Relaxed point defects in Ca2Ga2O5 (Ima2)

Each is one defect in a periodic cell, named by the atoms that it adds and removes. Nearby atoms may have rearranged, and its site needn't be the most stable one. Unless it was free, the lattice is the bulk crystal's, which may come from another functional.

Fe in place of one Ga atom (Ca20FeGa19O50, charge -1, atomic moments summing to 3.8 μB), loosely relaxed in r2SCAN:
90
Lattice="-7.292 2.785 8.027 7.292 2.785 8.027 -7.292 8.3551 -2.6757" pbc="T T T"
O -2.077 3.197 -0.266
O -5.256 8.733 -0.253
Ga -7.334 8.342 -0.087
O -0.298 1.402 1.273
O -7.091 6.989 1.269
O -7.526 9.718 1.264
O -3.645 7.681 2.029
O -5.228 5.192 2.417
O -2.064 5.192 2.412
Ca -5.734 8.508 2.634
Ca -1.566 2.952 2.676
Ca -8.857 8.189 2.655
Ga -3.645 5.979 2.845
O 0.203 4.197 3.936
O -7.08 6.934 3.943
O -0.212 6.932 3.945
O -7.51 9.774 3.928
O -3.645 6.255 4.709
O -10.937 10.476 4.734
O -5.24 8.741 5.036
O -2.05 8.74 5.034
O 2.058 2.388 5.091
O -5.235 3.204 5.134
O -2.056 3.203 5.131
O -9.352 7.98 5.084
Ga 0.02 2.787 5.258
Ca -8.849 5.738 5.313
Ca 1.559 5.737 5.311
Ga -7.282 8.364 5.262
Ga -0.008 8.363 5.261
Ca -5.719 10.967 5.323
Ca -1.572 10.966 5.323
Ca -5.725 5.446 5.397
Ca -1.566 5.445 5.397
Ga -3.646 2.407 5.533
Ga 3.647 3.18 5.504
Ga -3.645 7.976 5.509
Ga -10.937 8.761 5.519
O -7.564 4.144 6.606
O 0.272 4.146 6.605
O -7.112 7.004 6.615
O -0.179 7.004 6.616
O -7.493 9.731 6.604
O 0.203 9.734 6.601
O -3.645 7.699 7.335
O 3.647 3.46 7.395
O -10.938 9.049 7.392
O -5.405 5.207 7.848
O -1.887 5.206 7.846
O 2.078 5.982 7.762
O -5.222 10.697 7.804
O -2.069 10.696 7.8
O -9.328 11.517 7.772
Ga -7.353 5.564 7.95
Ga -7.249 11.127 7.94
Ca -5.751 2.96 8.005
Ca -1.539 2.959 8.007
Ga 0.063 5.563 7.951
Ca -8.84 8.224 8.001
Ca 1.548 8.224 8.001
Ca -5.675 8.417 8.049
Ca -1.614 8.416 8.05
Ga 3.646 5.169 8.19
Fe -3.646 5.797 8.161
Ga -10.938 10.764 8.18
Ga -3.645 11.513 8.198
O 0.299 4.185 9.299
O -7.142 6.945 9.299
O -0.149 6.942 9.301
O -7.492 9.776 9.298
O -7.058 12.505 9.29
O 3.647 4.866 10.069
O -3.645 11.845 10.073
O -3.646 6.21 10.214
O -5.234 8.731 10.488
O -2.057 8.729 10.485
Ca -5.727 5.417 10.618
Ca -1.565 5.417 10.617
Ga -7.306 8.354 10.625
Ga 0.016 8.354 10.625
Ca 1.568 5.737 10.703
Ca -5.726 10.976 10.683
Ca -8.849 11.292 10.662
Ga -3.645 7.915 10.908
O -0.202 6.984 11.964
O -7.074 12.557 11.954
O -3.645 7.7 12.808
O -2.058 5.172 13.114
O -5.232 10.765 13.115
Ga -0.02 5.572 13.285

Fe in place of one Ga atom (Ca20FeGa19O50, charge +1, atomic moments summing to 3.8 μB), relaxed in r2SCAN:
90
Lattice="-7.292 2.785 8.027 7.292 2.785 8.027 -7.292 8.3551 -2.6757" pbc="T T T"
O -5.176 8.766 -0.279
O -2.033 3.138 -0.201
Fe -7.293 8.354 -0.084
O -7.099 7.051 1.212
O -7.484 9.651 1.213
O -0.191 1.352 1.311
O -3.634 7.67 2.048
O -5.263 5.217 2.409
O -2.058 5.174 2.428
Ca -1.574 2.947 2.641
Ca -8.877 8.206 2.672
Ca -5.706 8.509 2.67
Ca -1.557 8.499 2.659
Ga -3.649 5.962 2.84
O 0.209 4.168 3.928
O -0.201 6.909 3.95
O -7.082 6.954 3.899
O -7.503 9.775 3.898
O -3.647 6.253 4.715
O -10.916 10.451 4.716
O 2.037 2.397 5.085
O -2.031 3.136 5.066
O -5.234 3.18 5.125
O -9.347 7.951 5.097
O -5.236 8.747 5.091
O -2.039 8.73 5.127
Ga 0.016 2.811 5.282
Ca -5.725 5.421 5.333
Ca -1.568 5.407 5.333
Ca 1.571 5.731 5.333
Ga -0.015 8.334 5.264
Ga -7.293 8.36 5.253
Ca -1.59 10.981 5.335
Ca -8.86 5.71 5.358
Ca -5.732 10.992 5.353
Ga -3.639 2.389 5.518
Ga 3.636 3.174 5.518
Ga -3.648 7.959 5.519
Ga -10.927 8.752 5.529
O 0.21 4.178 6.62
O -7.088 6.984 6.593
O -0.208 7.026 6.639
O -7.505 9.727 6.593
O -7.498 4.137 6.662
O 0.188 9.791 6.662
O 3.628 3.474 7.389
O -3.664 7.659 7.39
O -10.921 9.033 7.404
O -2.119 10.727 7.747
O -5.253 5.181 7.809
O -2.054 5.186 7.76
O 2.056 5.967 7.777
O -5.27 10.754 7.783
O -9.316 11.523 7.79
Ga -7.275 5.577 7.93
Ca -5.701 2.932 8.014
Ca -1.558 2.949 8.02
Ga -0.001 5.583 7.957
Ca -8.85 8.19 8.005
Ca 1.575 8.191 7.999
Ca -5.733 8.509 8.006
Ca -1.598 8.503 8.009
Ga -7.292 11.139 7.951
Ga 3.637 5.173 8.206
Ga -3.645 5.958 8.198
Ga -10.908 10.74 8.2
Ga -3.68 11.537 8.199
O 0.211 4.226 9.309
O -7.081 6.904 9.292
O -0.212 6.966 9.303
O -7.503 9.749 9.288
O -7.079 12.499 9.325
O 3.628 4.891 10.081
O -3.623 6.261 10.069
O -3.661 11.821 10.075
O -2.038 8.75 10.445
O -5.236 8.736 10.463
Ga -7.291 8.341 10.617
Ga -0.016 8.336 10.645
Ca -5.695 5.42 10.674
Ca -1.558 5.409 10.708
Ca 1.559 5.732 10.703
Ca -5.732 10.979 10.697
Ga -3.636 7.964 10.869
O -0.207 6.985 12.005
O -7.08 12.546 12.013
O -3.642 7.666 12.743
O -2.056 5.176 13.154
O -5.256 10.78 13.186
Ga 0.004 5.558 13.324

Fe in place of one Ga atom (Ca20FeGa19O50, charge +3, atomic moments summing to 3.8 μB), relaxed in r2SCAN:
90
Lattice="-7.292 2.785 8.027 7.292 2.785 8.027 -7.292 8.3551 -2.6757" pbc="T T T"
O -2.014 3.127 -0.189
O -5.342 8.694 -0.207
Fe -7.297 8.355 -0.088
O -7.098 7.065 1.187
O -7.492 9.634 1.205
O -0.193 1.33 1.322
O -3.658 7.678 2.048
O -5.28 5.234 2.399
O -2.058 5.188 2.422
Ca -1.587 2.959 2.637
Ca -8.879 8.201 2.708
Ca -5.711 8.502 2.694
Ca -1.583 8.505 2.654
Ga -3.657 5.966 2.836
O 0.208 4.176 3.946
O -7.097 6.948 3.907
O -0.217 6.912 3.946
O -7.503 9.774 3.917
O -3.648 6.26 4.706
O -10.925 10.449 4.706
O 2.027 2.39 5.069
O -2.013 3.127 5.065
O -5.234 3.17 5.112
O -9.34 7.956 5.136
O -5.244 8.733 5.098
Ga -0.018 8.346 5.247
O -2.032 8.748 5.158
Ga 0.013 2.795 5.296
Ca -5.714 5.421 5.332
Ca -1.597 5.404 5.336
Ca 1.604 5.747 5.334
Ga -7.286 8.356 5.27
Ca -1.585 11 5.276
Ca -8.868 5.705 5.366
Ca -5.7 10.969 5.36
Ga -3.631 2.39 5.511
Ga 3.631 3.172 5.504
Ga -3.646 7.958 5.52
Ga -10.934 8.755 5.523
O 0.223 4.184 6.616
O -7.071 6.993 6.619
O -0.203 7.025 6.622
O -7.496 9.738 6.617
O -7.477 4.14 6.652
O 0.188 9.814 6.653
O 3.629 3.476 7.376
O -3.656 7.655 7.391
O -10.952 9.049 7.396
O -2.041 5.185 7.759
O 2.049 5.957 7.795
O -5.189 10.736 7.774
O -1.955 10.796 7.812
O -9.392 11.541 7.781
O -5.256 5.17 7.853
Ga -7.266 5.578 7.928
Ga -7.289 11.132 7.947
Ca -5.709 2.924 7.963
Ca -1.584 2.934 8.03
Ga -0.006 5.586 7.951
Ca -8.876 8.19 8
Ca 1.58 8.181 7.997
Ca -5.711 8.504 8.018
Ca -1.599 8.494 7.998
Ga 3.644 5.169 8.195
Ga -3.639 5.955 8.199
Ga -10.96 10.723 8.216
Ga -3.625 11.557 8.215
O 0.203 4.21 9.297
O -7.086 6.889 9.325
O -0.215 6.974 9.277
O -7.497 9.757 9.289
O -7.08 12.499 9.283
O 3.653 4.877 10.07
O -3.63 6.26 10.069
O -3.637 11.816 10.075
O -2.033 8.753 10.416
O -5.249 8.73 10.476
Ga -7.293 8.347 10.618
Ca -5.689 5.426 10.679
Ca -1.582 5.416 10.71
Ca 1.589 5.747 10.691
Ga -0.024 8.334 10.65
Ca -5.711 10.98 10.689
Ga -3.633 7.968 10.862
O -0.212 6.972 11.981
O -7.086 12.543 11.98
O -3.636 7.663 12.732
O -2.046 5.182 13.166
O -5.273 10.795 13.184
Ga 0.006 5.565 13.302

Fe in place of one Ga atom (Ca20FeGa19O50, charge -2, atomic moments summing to 3.1 μB), loosely relaxed in r2SCAN:
90
Lattice="-7.292 2.785 8.027 7.292 2.785 8.027 -7.292 8.3551 -2.6757" pbc="T T T"
O -2.076 3.208 -0.276
O -5.266 8.736 -0.256
Ga -7.332 8.343 -0.083
O -0.312 1.406 1.275
O -7.08 6.989 1.273
O -7.532 9.715 1.268
O -3.646 7.679 2.019
O -5.23 5.185 2.411
O -2.062 5.184 2.408
Ca -5.728 8.507 2.635
Ca -1.567 2.948 2.686
Ca -8.856 8.204 2.662
Ga -3.645 5.973 2.838
O 0.213 4.196 3.933
O -7.065 6.934 3.949
O -7.499 9.777 3.931
O -0.227 6.931 3.951
O -3.645 6.263 4.702
O -10.937 10.467 4.74
O -5.24 8.744 5.043
O -2.051 8.745 5.038
O 2.059 2.384 5.078
O -5.249 3.205 5.142
O -2.042 3.206 5.135
O -9.339 7.979 5.082
Ga 0.031 2.788 5.256
Ca -8.847 5.74 5.305
Ca 1.556 5.739 5.303
Ga -7.273 8.364 5.267
Ga -0.018 8.363 5.266
Ca -5.713 10.966 5.332
Ca -1.577 10.967 5.335
Ca -5.715 5.446 5.404
Ca -1.576 5.445 5.406
Ga -3.644 2.426 5.539
Ga 3.647 3.178 5.499
Ga -3.644 7.979 5.524
Ga -10.937 8.745 5.516
O -7.58 4.145 6.606
O 0.289 4.148 6.605
O -7.1 7.002 6.62
O -0.192 7.005 6.622
O -7.498 9.732 6.605
O 0.207 9.734 6.603
O 3.647 3.463 7.393
O -3.645 7.692 7.353
O -10.937 9.045 7.392
O 2.077 5.991 7.754
O -5.227 10.692 7.804
O -2.064 10.69 7.801
O -9.317 11.52 7.769
O -5.424 5.191 7.855
O -1.869 5.189 7.851
Ga -7.37 5.563 7.95
Ga 0.078 5.563 7.95
Ga -7.25 11.128 7.944
Ca -5.75 2.947 8.002
Ca -1.542 2.947 8.002
Ca -8.838 8.23 8.002
Ca 1.549 8.228 8
Fe -3.646 5.706 8.099
Ca -5.668 8.413 8.064
Ca -1.623 8.411 8.064
Ga 3.648 5.179 8.188
Ga -10.937 10.773 8.165
Ga -3.645 11.506 8.201
O 0.312 4.188 9.299
O -7.136 6.944 9.3
O -0.156 6.941 9.302
O -7.503 9.777 9.303
O -7.051 12.504 9.293
O 3.645 4.864 10.069
O -3.646 11.853 10.077
O -3.645 6.247 10.18
O -5.247 8.748 10.498
O -2.044 8.746 10.494
Ca -5.711 5.424 10.599
Ca -1.581 5.423 10.603
Ga -7.311 8.356 10.628
Ga 0.021 8.356 10.629
Ca 1.567 5.735 10.714
Ca -5.728 10.99 10.69
Ca -8.855 11.291 10.661
Ga -3.646 7.939 10.901
O -0.212 6.984 11.962
O -7.085 12.56 11.956
O -3.645 7.704 12.807
O -2.059 5.168 13.101
O -5.245 10.764 13.113
Ga -0.03 5.574 13.283

Fe in place of one Ga atom (Ca20FeGa19O50, atomic moments summing to 4.9 μB), relaxed in r2SCAN:
90
Lattice="-7.292 2.785 8.027 7.292 2.785 8.027 -7.292 8.3551 -2.6757" pbc="T T T"
O -5.209 8.754 -0.264
O -2.057 3.178 -0.248
Fe -7.295 8.354 -0.074
O -0.206 1.436 1.26
O -7.091 6.97 1.28
O -3.646 7.668 2.048
O -5.237 5.18 2.425
O -2.054 5.179 2.432
Ca -1.56 2.94 2.659
Ca -8.855 8.2 2.667
Ca -5.729 8.509 2.666
Ca -1.559 8.506 2.661
Ga -3.646 5.959 2.847
O 0.212 4.202 3.944
O -7.077 6.94 3.943
O -0.207 6.933 3.943
O -7.503 9.772 3.945
O -0.203 1.382 3.956
O -3.648 6.253 4.722
O -10.938 10.451 4.723
O 2.056 2.394 5.109
O -5.235 3.175 5.103
O -2.055 3.173 5.101
O -9.347 7.962 5.1
O -5.235 8.746 5.11
O -2.055 8.741 5.099
Ga 0.002 2.792 5.279
Ca -5.73 5.416 5.339
Ca -1.562 5.417 5.334
Ca -8.854 5.719 5.338
Ca 1.563 5.718 5.337
Ga 0 8.344 5.264
Ga -7.292 8.356 5.271
Ca -5.731 10.988 5.337
Ca -1.562 10.983 5.342
Ga -3.646 2.392 5.524
Ga 3.649 3.174 5.524
Ga -3.645 7.96 5.523
Ga -10.937 8.744 5.524
O -7.505 4.149 6.622
O 0.209 4.153 6.622
O -7.083 6.986 6.614
O -0.213 6.98 6.62
O -7.503 9.718 6.619
O 0.205 9.702 6.61
O 3.647 3.47 7.399
O -3.645 7.666 7.398
O -10.935 9.037 7.4
O -5.237 5.18 7.78
O -2.057 5.172 7.779
O 2.055 5.958 7.779
O -2.086 10.738 7.759
O -5.252 10.752 7.786
O -9.334 11.525 7.784
Ga -7.291 5.577 7.939
Ga -0.002 5.568 7.95
Ga -7.292 11.139 7.948
Ca -5.729 2.938 8.023
Ca -1.559 2.934 8.015
Ca -8.851 8.203 8.014
Ca 1.56 8.197 8.01
Ca -5.729 8.506 8.009
Ca -1.561 8.506 8.011
Ga 3.646 5.178 8.198
Ga -3.644 5.959 8.199
Ga -10.926 10.745 8.199
Ga -3.66 11.534 8.198
O 0.213 4.201 9.295
O -7.081 6.944 9.292
O -0.211 6.933 9.299
O -7.504 9.772 9.297
O 3.644 4.887 10.075
O -3.644 6.253 10.074
O -3.645 11.824 10.074
O -5.235 8.746 10.455
O -2.056 8.744 10.458
Ga -0.002 8.346 10.632
Ga -7.288 8.354 10.622
Ca -5.73 5.415 10.685
Ca -1.561 5.415 10.692
Ca 1.56 5.722 10.687
Ca -5.731 10.986 10.687
Ga -3.647 7.959 10.875
O 0.212 4.154 11.973
O -0.209 6.986 11.977
O -7.076 12.554 11.972
O -3.646 7.666 12.75
O -2.054 5.176 13.127
O -5.235 10.744 13.137
Ga 0.004 5.567 13.303

Fe in place of one Ga atom (Ca20FeGa19O50, charge +2, atomic moments summing to 2.9 μB), relaxed in r2SCAN:
90
Lattice="-7.292 2.785 8.027 7.292 2.785 8.027 -7.292 8.3551 -2.6757" pbc="T T T"
O -2.019 3.138 -0.198
O -5.338 8.706 -0.212
Fe -7.295 8.354 -0.087
O -7.092 7.067 1.191
O -7.493 9.638 1.195
O -0.196 1.329 1.319
O -3.665 7.68 2.052
O -5.276 5.216 2.408
O -2.065 5.201 2.412
Ca -1.572 2.983 2.633
Ca -8.868 8.199 2.7
Ca -5.718 8.519 2.692
Ca -1.568 8.488 2.65
Ga -3.663 5.966 2.84
O 0.204 4.169 3.926
O -7.09 6.949 3.891
O -0.207 6.908 3.944
O -7.501 9.775 3.892
O -3.652 6.257 4.712
O -10.92 10.453 4.714
O 2.033 2.401 5.065
O -2.023 3.137 5.059
O -5.234 3.162 5.124
O -9.342 7.961 5.121
O -5.239 8.749 5.091
O -2.036 8.737 5.157
Ga 0.016 2.825 5.293
Ca -5.722 5.411 5.328
Ca -1.574 5.413 5.332
Ca 1.579 5.729 5.333
Ga -0.018 8.323 5.25
Ga -7.284 8.363 5.258
Ca -1.575 10.983 5.279
Ca -8.862 5.711 5.362
Ca -5.722 11 5.357
Ga -3.629 2.389 5.516
Ga 3.635 3.175 5.508
Ga -3.651 7.958 5.522
Ga -10.934 8.754 5.524
O 0.212 4.185 6.624
O -7.074 6.987 6.589
O -0.198 7.032 6.639
O -7.492 9.743 6.597
O -7.485 4.139 6.663
O 0.19 9.812 6.664
O 3.637 3.472 7.382
O -3.66 7.661 7.395
O -10.954 9.043 7.4
O -5.254 5.17 7.841
O -2.051 5.193 7.757
O 2.056 5.947 7.794
O -5.181 10.744 7.771
O -1.957 10.786 7.812
O -9.401 11.536 7.78
Ga -7.267 5.59 7.921
Ga -7.291 11.138 7.948
Ca -5.718 2.924 7.963
Ca -1.565 2.949 8.023
Ga -0.006 5.577 7.96
Ca -8.86 8.202 7.996
Ca 1.572 8.161 7.998
Ca -5.724 8.512 8.008
Ca -1.583 8.473 8.004
Ga 3.65 5.169 8.198
Ga -3.644 5.96 8.202
Ga -10.966 10.721 8.218
Ga -3.619 11.559 8.218
O 0.194 4.214 9.32
O -7.087 6.901 9.293
O -0.214 6.963 9.301
O -7.491 9.755 9.275
O -7.086 12.486 9.317
O 3.66 4.883 10.076
O -3.628 6.256 10.074
O -3.637 11.814 10.08
O -2.034 8.749 10.425
O -5.239 8.731 10.462
Ga -7.29 8.347 10.613
Ca -1.566 5.407 10.711
Ca -5.71 5.45 10.674
Ca 1.567 5.72 10.693
Ga -0.022 8.318 10.655
Ca -5.724 10.977 10.689
Ga -3.633 7.965 10.865
O -0.211 6.976 12.008
O -7.088 12.543 12.009
O -3.637 7.667 12.738
O -2.051 5.172 13.17
O -5.265 10.784 13.186
Ga 0.002 5.554 13.314

Fe in place of one Ga atom (Ca20FeGa19O50, charge -3, atomic moments summing to 3.7 μB), loosely relaxed in r2SCAN:
90
Lattice="-7.292 2.785 8.027 7.292 2.785 8.027 -7.292 8.3551 -2.6757" pbc="T T T"
O -2.067 3.222 -0.272
O -5.29 8.735 -0.236
Ga -7.393 8.335 -0.115
O -0.383 1.384 1.242
O -7.124 6.988 1.266
O -3.647 7.716 1.996
O -5.229 5.205 2.381
O -2.059 5.207 2.379
Ca -8.873 8.164 2.642
Ca -5.749 8.522 2.6
Ca -1.581 2.959 2.65
Ga -3.645 6 2.789
O -0.254 1.361 3.917
O 0.245 4.182 3.915
O -7.068 6.929 3.938
O -0.223 6.922 3.943
O -7.581 9.772 3.909
O -3.647 6.301 4.632
O -10.936 10.431 4.715
O -5.265 8.736 5.017
O -2.027 8.735 5.01
O -5.234 3.217 5.075
O -2.059 3.22 5.057
O -9.339 7.951 5.07
Ga -0.014 2.79 5.238
Ca -5.688 10.974 5.167
Ca -1.603 10.973 5.175
O 1.987 2.406 5.305
Ga 3.647 3.22 5.26
Ca -8.8 5.737 5.349
Ga -7.286 8.374 5.251
Ga -0.008 8.372 5.253
Ca -5.668 5.461 5.414
Ca -1.625 5.463 5.409
Ca 1.507 5.736 5.35
Ga -3.643 2.435 5.524
Ga -3.645 8.003 5.473
Ga -10.938 8.715 5.503
O -7.458 4.173 6.597
O 0.146 4.179 6.594
O -7.085 7.008 6.615
O -0.216 7.008 6.62
O -7.524 9.736 6.587
O 0.235 9.739 6.583
O 3.65 3.488 7.33
O -3.644 7.642 7.284
O -10.937 9.057 7.377
O 2.067 6.003 7.748
O -5.208 10.646 7.811
O -2.082 10.647 7.8
O -9.289 11.518 7.794
Fe -3.644 5.561 7.913
Ga -7.184 11.12 7.913
Ca -5.736 2.98 8.012
Ca -1.555 2.982 8.022
O -5.443 5.271 8.025
Ga -7.385 5.571 7.96
Ga 0.093 5.57 7.965
Ca 1.54 8.25 7.994
Ca -8.831 8.253 7.995
Ga 3.647 5.159 8.133
O -1.849 5.274 8.069
Ca -5.64 8.364 8.051
Ca -1.651 8.362 8.059
Ga -10.937 10.798 8.138
Ga -3.644 11.506 8.172
O 0.396 4.164 9.266
O -7.174 6.954 9.295
O -0.108 6.952 9.301
O -7.458 9.776 9.297
O 3.647 4.86 10.038
O -3.644 11.853 10.06
Ca -5.711 5.428 10.534
Ca -1.582 5.43 10.544
O -5.213 8.67 10.469
O -2.08 8.668 10.466
Ga -7.309 8.349 10.627
Ga 0.022 8.35 10.627
Ca -8.834 11.303 10.625
Ca 1.584 5.744 10.683
Ca -5.709 10.951 10.67
Ga -3.647 7.93 11.084
O -3.649 6.071 11.163
O 0.256 4.151 11.941
O -0.236 6.975 11.949
O -7.007 12.552 11.934
O -3.646 7.905 13.008
O -5.248 10.737 13.104
O -1.988 5.185 13.317
Ga 0.01 5.575 13.267
